Relaxed surfaces of ZnN2O6 (Pa-3)

Miller indices refer to the conventional cell with roughly a = 7.5 Å. A slab's termination, or an adsorbate's site, needn't be the most stable one. Unless it was free, the lattice is the bulk crystal's, which may come from another functional.

A (111) slab (24 N, 72 O and 12 Zn atoms), relaxed in r2SCAN:
108
Lattice="10.582 0 0 5.291 9.1643 0 0 0 27.3585" pbc="T T F"
O 12.096 2.725 7.554
O 6.894 6.491 7.554
O 12.756 9.113 7.554
O 6.345 1.749 8.016
O 3.633 2.795 8.016
O 5.894 4.62 8.016
N 6.968 0.721 8.368
N 2.431 2.769 8.368
N 6.473 5.674 8.368
O 11.206 5.026 9.116
O 9.332 6.111 9.116
N 10.582 6.11 9.124
O 11.208 7.192 9.116
Zn 5.291 3.055 9.243
N 0 0 9.285
O 9.975 1.093 9.284
O 15.229 8.092 9.284
O 6.542 9.143 9.284
O 7.084 0.457 9.614
O 2.145 2.801 9.614
Zn 10.698 3.039 9.641
O 6.644 5.906 9.614
Zn 7.865 7.545 9.641
Zn 13.183 7.745 9.641
O 3.816 0.02 9.666
O 8.656 3.294 9.666
O 3.401 5.85 9.666
N 4.401 0.445 10.703
N 7.996 3.589 10.703
N 3.476 5.13 10.703
O 4.758 1.628 10.768
O 6.794 3.307 10.768
O 4.322 4.23 10.768
O 11.185 3.543 11.607
O 8.058 6.87 11.607
O 12.503 7.915 11.607
O 8.566 4.166 11.652
O 13.273 5.336 11.652
O 9.907 8.827 11.652
O 10.91 1.502 12.246
O 6.428 8.129 12.246
O 14.408 8.697 12.246
N 11.359 2.652 12.453
N 7.199 7.165 12.453
N 13.188 8.511 12.453
O 5.936 1.986 13.48
O 11.979 2.905 13.51
O 4.043 3.031 13.48
N 5.291 3.055 13.482
O 5.894 4.147 13.48
O 7.108 6.502 13.51
O 12.659 8.921 13.51
Zn 0 0 13.679
Zn 5.291 0 13.679
Zn 2.645 4.582 13.679
Zn 7.936 4.582 13.679
O 3.214 0.243 13.849
O 8.765 2.662 13.849
O 3.894 6.26 13.849
O 9.979 5.017 13.878
N 10.582 6.11 13.877
O 11.83 6.133 13.878
O 9.937 7.178 13.878
N 2.685 0.653 14.905
N 8.674 1.999 14.905
N 4.514 6.512 14.905
O 1.465 0.467 15.112
O 9.445 1.035 15.112
O 4.963 7.662 15.112
O 5.966 0.337 15.706
O 2.6 3.829 15.706
O 7.307 4.998 15.706
O 3.37 1.249 15.752
O 7.815 2.294 15.752
O 4.688 5.621 15.752
O 11.551 4.934 16.591
O 9.079 5.858 16.591
O 11.115 7.537 16.591
N 12.397 4.034 16.656
N 7.877 5.575 16.656
N 11.472 8.719 16.656
Zn 2.69 1.419 17.718
Zn 8.008 1.62 17.718
O 9.229 3.258 17.744
O 12.472 3.315 17.692
O 7.216 5.87 17.692
Zn 5.175 6.125 17.718
O 13.728 6.363 17.744
O 8.789 8.707 17.744
O 12.057 9.144 17.692
N 0 0 18.074
O 9.331 0.021 18.075
O 0.643 1.072 18.075
Zn 10.582 6.11 18.116
O 5.898 8.071 18.075
O 4.665 1.973 18.243
N 5.291 3.055 18.235
O 6.541 3.054 18.243
O 4.667 4.138 18.243
N 9.4 3.49 18.991
N 13.442 6.395 18.991
N 8.905 8.443 18.991
O 9.979 4.544 19.342
O 12.24 6.37 19.342
O 9.528 7.415 19.342
O 3.117 0.052 19.805
O 8.979 2.674 19.805
O 3.777 6.439 19.805

A (100) slab (16 N, 48 O and 8 Zn atoms), relaxed in r2SCAN:
72
Lattice="7.4826 0 0 0 7.4826 0 0 0 29.5322" pbc="T T F"
O 2.363 0.519 6.949
O 1.379 4.26 6.949
N 2.369 1.365 7.803
O 3.289 2.245 7.842
N 1.372 5.106 7.803
O 0.452 5.986 7.842
O 1.464 1.435 8.718
O 2.277 5.176 8.718
Zn 3.513 3.634 9.245
Zn 0.228 7.376 9.245
O 5.335 2.528 9.433
O 5.889 6.27 9.433
O 6.993 1.559 10.438
N 6.147 2.467 10.385
O 4.231 5.3 10.438
N 5.077 6.208 10.385
O 2.312 3.352 10.847
O 1.429 7.093 10.847
O 6.101 3.329 11.296
O 5.123 7.07 11.296
O 3.324 1.587 11.59
O 0.418 5.329 11.59
N 2.376 2.39 11.652
N 1.366 6.131 11.652
O 1.478 2.258 12.505
O 2.264 6 12.505
Zn 7.419 3.661 12.884
Zn 3.804 7.403 12.884
O 5.326 1.297 13.327
O 5.897 5.038 13.327
N 6.169 1.269 14.249
N 5.055 5.01 14.249
O 7.042 2.159 14.314
O 4.181 5.9 14.314
O 2.395 0.363 14.427
O 1.346 4.104 14.427
O 6.137 0.363 15.105
O 5.087 4.104 15.105
O 3.301 2.159 15.218
O 0.44 5.9 15.218
N 2.428 1.269 15.283
N 1.314 5.01 15.283
O 1.585 1.297 16.205
O 2.156 5.038 16.205
Zn 3.678 3.661 16.648
Zn 0.063 7.403 16.648
O 5.219 2.258 17.027
O 6.005 6 17.027
O 7.065 1.587 17.942
N 6.117 2.39 17.88
O 4.159 5.329 17.942
N 5.107 6.131 17.88
O 2.359 3.329 18.236
O 1.382 7.07 18.236
O 6.054 3.352 18.685
O 5.17 7.093 18.685
O 3.251 1.559 19.094
N 2.405 2.467 19.147
O 0.49 5.3 19.094
N 1.336 6.208 19.147
O 1.593 2.528 20.1
O 2.148 6.27 20.1
Zn 7.254 3.634 20.287
Zn 3.969 7.376 20.287
O 5.205 1.435 20.814
O 6.019 5.176 20.814
N 6.111 1.365 21.729
O 7.031 2.245 21.69
N 5.113 5.106 21.729
O 4.193 5.986 21.69
O 6.104 0.519 22.584
O 5.12 4.26 22.584

A (110) slab (16 N, 48 O and 8 Zn atoms), relaxed in r2SCAN with the first 28 atoms held:
72
Lattice="7.4826 0 0 0 10.582 0 0 0 24.6399" pbc="T T F"
O 5.298 6.673 10.328
O 7.062 5.425 10.419
O 4.161 0.578 10.863
Zn 3.741 2.645 10.997
N 6.16 6.066 10.997
Zn 3.741 7.936 10.997
N 1.323 9.807 10.997
O 3.321 4.713 11.132
O 0.42 10.448 11.575
O 2.184 9.2 11.667
N 2.418 5.291 11.772
O 2.374 6.538 11.801
O 6.115 6.095 12.245
O 5.298 3.315 12.261
O 2.374 1.842 12.395
O 1.557 4.621 12.379
O 6.115 1.398 12.839
N 6.16 2.645 12.868
O 5.925 9.318 12.973
O 4.161 8.071 13.065
O 7.062 3.223 13.508
Zn 0 0 13.643
N 2.418 1.871 13.643
Zn 0 5.291 13.643
N 5.064 8.711 13.643
O 0.42 7.359 13.777
O 3.321 2.511 14.22
O 1.557 1.264 14.312
O 5.443 9.092 6.956
O 2.289 6.96 7.182
O 6.224 7.104 7.306
N 6.311 8.366 7.367
O 4.475 2.782 7.701
O 6.013 4.292 7.743
O 7.395 8.845 7.89
O 0.569 1.875 8.165
N 5.17 3.529 8.35
Zn 7.211 5.717 8.407
N 2.31 7.076 8.384
Zn 7.464 0.061 8.628
O 1.461 3.777 8.681
N 1.4 2.573 8.862
O 3.244 7.686 8.983
O 1.375 6.582 9.119
O 5.851 0.756 9.538
O 5.112 3.588 9.616
O 2.121 1.976 9.698
O 1.4 9.796 9.754
O 5.135 9.373 10.131
N 5.041 0.031 10.18
N 1.3 7.905 14.46
O 1.394 9.145 14.509
O 5.862 5.961 14.942
O 5.141 8.723 14.886
O 1.371 4.348 15.024
O 2.109 7.181 15.102
O 5.116 1.354 15.52
O 6.985 0.251 15.657
N 5.142 5.363 15.778
O 5.202 4.159 15.959
Zn 3.723 7.876 16.011
Zn 3.47 2.22 16.233
N 6.051 0.86 16.256
N 1.429 4.408 16.29
O 4.31 6.062 16.475
O 3.654 9.674 16.75
O 2.272 3.644 16.897
O 0.733 5.154 16.939
O 2.483 0.832 17.334
N 2.569 10.153 17.273
O 6.031 0.976 17.458
O 1.702 9.427 17.684

A (210) slab (32 N, 96 O and 16 Zn atoms), relaxed in r2SCAN with the first 58 atoms held:
144
Lattice="7.4826 0 0 0 16.7316 0 0 0 27.3252" pbc="T T F"
N 5.064 1.572 11.398
O 2.374 5.488 11.388
N 6.16 9.937 11.398
O 1.367 13.854 11.388
O 6.115 4.927 11.669
O 5.298 6.928 11.727
O 5.108 13.293 11.669
O 5.925 15.294 11.727
N 1.323 0.592 11.888
N 2.418 8.957 11.888
Zn 0 3.346 11.989
Zn 3.741 11.712 11.989
N 6.16 6.101 12.091
N 5.064 14.467 12.091
O 1.367 1.766 12.31
O 1.557 8.13 12.252
O 2.374 10.131 12.31
O 2.184 16.496 12.252
O 5.108 1.205 12.591
N 2.418 5.121 12.581
O 6.115 9.571 12.591
N 1.323 13.487 12.581
O 7.062 6.447 12.881
O 4.161 14.812 12.881
O 1.557 4.333 13.024
O 2.184 12.699 13.024
O 3.321 5.546 13.332
O 0.42 13.912 13.332
Zn 3.741 0 13.663
Zn 0 8.366 13.663
O 7.062 2.82 13.994
O 4.161 11.186 13.994
O 5.298 4.032 14.301
O 5.925 12.398 14.301
O 3.321 1.919 14.444
O 0.42 10.285 14.444
N 6.16 3.245 14.744
O 1.367 7.161 14.735
N 5.064 11.611 14.744
O 2.374 15.527 14.735
O 5.108 6.6 15.015
O 6.115 14.966 15.015
O 5.298 0.236 15.073
O 5.925 8.601 15.073
N 2.418 2.265 15.234
N 1.323 10.631 15.234
Zn 3.741 5.019 15.336
Zn 0 13.385 15.336
N 5.064 7.774 15.437
N 6.16 16.14 15.437
O 1.557 1.437 15.598
O 2.184 9.803 15.598
O 2.374 3.439 15.656
O 1.367 11.805 15.656
O 6.115 2.878 15.937
N 1.323 6.794 15.927
O 5.108 11.244 15.937
N 2.418 15.16 15.927
O 2.522 15.118 7.015
O 6 15.779 7.192
O 1.24 7.863 7.442
O 1.292 0.072 7.64
O 4.643 0.631 7.741
O 5.861 9.659 7.744
N 1.771 15.731 7.837
O 5.088 12.765 7.895
O 3.729 9.314 7.981
O 1.938 11.973 8.04
N 5.642 16.599 8.009
O 5.201 3.481 8.105
O 1.688 3.974 8.184
Zn 3.043 13.606 8.234
O 5.885 5.522 8.319
N 4.859 9.037 8.268
O 2.777 6.721 8.485
N 1.71 7.344 8.468
N 5.148 4.634 8.661
N 5.483 13.573 8.749
Zn 7.275 8.846 8.807
Zn 4.034 2.135 8.886
O 1.593 15.069 8.965
O 6.208 0 9.135
O 5.184 8.121 9.108
N 2.173 11.385 9.143
O 6.67 13.604 9.128
N 1.474 3.398 9.226
O 4.629 14.378 9.242
O 1.641 10.334 9.429
O 2.222 2.416 9.609
O 4.28 4.769 9.589
O 1.06 7.502 9.558
O 2.997 11.977 9.918
O 0.518 3.717 9.982
Zn 7.364 15.254 10.173
Zn 3.795 6.638 10.326
O 4.169 1.126 10.65
O 7.113 9.552 10.696
O 5.285 10.694 10.924
O 5.887 2.394 10.952
O 0.421 0.269 11.089
O 3.318 8.602 11.094
O 4.162 8.097 16.236
O 7.059 16.495 16.231
O 2.145 5.971 16.373
O 1.544 14.404 16.401
O 3.371 15.545 16.63
O 0.428 7.24 16.675
Zn 0.054 1.728 17
Zn 3.623 9.843 17.152
O 4.259 4.648 17.343
O 6.738 13.12 17.408
O 0.539 3.597 17.737
O 5.964 5.95 17.717
O 4.801 0.864 17.768
O 5.383 14.763 17.897
N 5.215 4.967 18.099
O 0.888 10.719 18.084
O 1.443 0.245 18.218
O 2.467 8.366 18.19
O 2.929 11.494 18.197
N 5.915 13.712 18.182
Zn 0.293 6.23 18.44
O 5.334 10.028 18.36
Zn 3.534 16.251 18.519
N 1.742 11.525 18.577
N 1.407 3.732 18.664
O 6.518 1.645 18.841
N 5.451 1.022 18.857
O 2.144 2.843 19.006
O 5.429 4.391 19.141
Zn 6.784 11.492 19.091
N 1.118 16.06 19.058
O 1.459 4.885 19.22
N 1.901 8.498 19.316
O 5.68 13.124 19.286
O 7.47 15.783 19.344
O 1.347 12.333 19.43
N 5.513 9.367 19.488
O 0.902 7.735 19.584
O 2.12 15.439 19.581
O 5.034 8.294 19.686
O 4.981 0.503 19.884
O 2.259 9.318 20.133
O 6.263 9.98 20.31
